Relaxed structures: Cu6Sn5 with Pd on 1 of 12 Cu sites and Zn on 4 of 10 Sn sites

The cell and atoms relaxed within their starting symmetry. The learned potential PET-MAD chose the sites of any additives.

The crystal (Cu11PdSn6Zn4), relaxed in r2SCAN:
22
Lattice="6.4961 0.112 0.0274 2.6538 5.8639 0.0601 1.2886 0.8943 9.5519" pbc="T T T"
Cu 6.445 0.187 0.051
Sn 4.955 4.511 0.315
Cu 1.99 1.227 0.994
Sn 7.975 3.914 1.433
Cu 3.882 2.634 1.887
Zn 6.015 1.444 2.41
Cu 3.594 5.238 2.407
Cu 5.774 3.856 2.907
Sn 3.01 0.686 3.424
Pd 7.886 5.079 3.87
Sn 3.686 3.664 4.523
Cu 7.156 0.652 4.814
Zn 6.72 3.19 5.195
Cu 2.515 1.699 5.848
Sn 7.459 6.196 6.242
Cu 4.652 2.923 6.796
Cu 6.871 1.707 7.212
Zn 4.38 5.394 7.245
Cu 6.573 4.179 7.632
Sn 2.462 2.957 8.2
Cu 8.548 5.677 8.601
Zn 5.472 2.36 9.218
